Relaxed structures: P4/mbm Hf3Si2(100) on Pnnm CaCl2(010)

5 cells of Hf3Si2(100) on 5 of CaCl2(010), with [012] along [10-2]; the film is strained by +5.0% and −3.8% in the plane and −0.4% along its normal. The learned potential PET-MAD placed the film on the substrate, for up to three pairs of terminations. DFT then relaxed up to 6 Å on each side of the interface, with the rest of the substrate held and the rest of the film rigid, and the same atoms of each slab alone.

The strained slab of P4/mbm Hf3Si2(100) alone (60 Hf and 40 Si atoms), relaxed in r2SCAN+rVV10:
100
Lattice="-8.2848 6.2035 0 -4.1424 -12.407 0 0 0 25.92" pbc="T T F"
Si -5.351 -8.481 6.486
Si -6.18 -4.759 6.486
Si -7.008 -1.037 6.486
Si -0.38 0.204 6.486
Si -7.837 2.685 6.486
Hf -10.651 -7.505 6.946
Hf -4.023 -6.264 6.946
Hf -11.48 -3.783 6.946
Hf -4.852 -2.542 6.946
Hf -5.68 1.18 6.946
Hf -6.299 -10.599 7.834
Hf -7.127 -6.877 7.834
Hf -7.956 -3.155 7.834
Hf -1.328 -1.915 7.834
Hf -8.784 0.567 7.834
Si -9.583 -5.367 8.165
Si -2.955 -4.126 8.165
Si -10.412 -1.644 8.165
Si -3.784 -0.404 8.165
Si -4.612 3.318 8.165
Hf -4.608 -8.333 9.104
Hf -12.064 -5.852 9.104
Hf -5.436 -4.611 9.104
Hf -6.265 -0.889 9.104
Hf -7.093 2.834 9.104
Si -7.114 -8.805 9.918
Si -7.943 -5.082 9.918
Si -1.315 -3.842 9.918
Si -8.771 -1.36 9.918
Si -2.143 -0.12 9.918
Hf -9.495 -7.306 10.246
Hf -2.867 -6.065 10.246
Hf -10.324 -3.584 10.245
Hf -3.696 -2.343 10.246
Hf -4.524 1.379 10.245
Hf -5.372 -10.412 11.347
Hf -6.201 -6.69 11.348
Hf -7.029 -2.968 11.348
Hf -7.858 0.754 11.348
Hf -8.686 4.476 11.348
Si -3.789 -8.181 11.675
Si -11.246 -5.7 11.675
Si -4.618 -4.459 11.675
Si -5.446 -0.737 11.675
Si -6.275 2.985 11.675
Hf -7.918 -8.948 12.545
Hf -8.747 -5.226 12.545
Hf -2.119 -3.986 12.545
Hf -9.575 -1.504 12.545
Hf -2.948 -0.264 12.545
Si -5.423 -8.471 13.416
Si -6.251 -4.749 13.416
Si -7.08 -1.027 13.416
Si -0.452 0.214 13.416
Si -7.908 2.695 13.416
Hf -10.479 -7.482 13.745
Hf -3.851 -6.241 13.745
Hf -11.307 -3.759 13.745
Hf -4.68 -2.519 13.745
Hf -5.508 1.203 13.745
Hf -6.338 -10.585 14.808
Hf -7.166 -6.863 14.808
Hf -7.994 -3.14 14.808
Hf -1.367 -1.9 14.808
Hf -8.823 0.582 14.808
Si -9.567 -5.373 15.139
Si -2.939 -4.133 15.139
Si -10.396 -1.651 15.139
Si -3.768 -0.41 15.139
Si -4.596 3.312 15.139
Hf -4.606 -8.322 16.017
Hf -12.062 -5.841 16.017
Hf -5.434 -4.6 16.017
Hf -6.263 -0.878 16.017
Hf -7.091 2.844 16.017
Si -7.099 -8.797 16.87
Si -7.927 -5.075 16.87
Si -1.299 -3.835 16.87
Si -8.756 -1.353 16.87
Si -2.128 -0.112 16.87
Hf -9.484 -7.308 17.226
Hf -2.857 -6.067 17.226
Hf -10.313 -3.586 17.226
Hf -3.685 -2.345 17.226
Hf -4.513 1.377 17.226
Hf -5.363 -10.403 18.206
Hf -6.191 -6.681 18.206
Hf -7.02 -2.959 18.206
Hf -7.848 0.763 18.206
Hf -8.677 4.485 18.206
Si -3.842 -8.179 18.651
Si -11.298 -5.697 18.651
Si -4.67 -4.456 18.651
Si -5.498 -0.734 18.651
Si -6.327 2.988 18.651
Hf -7.938 -8.975 19.39
Hf -8.766 -5.253 19.39
Hf -2.138 -4.012 19.39
Hf -9.595 -1.531 19.39
Hf -2.967 -0.29 19.39
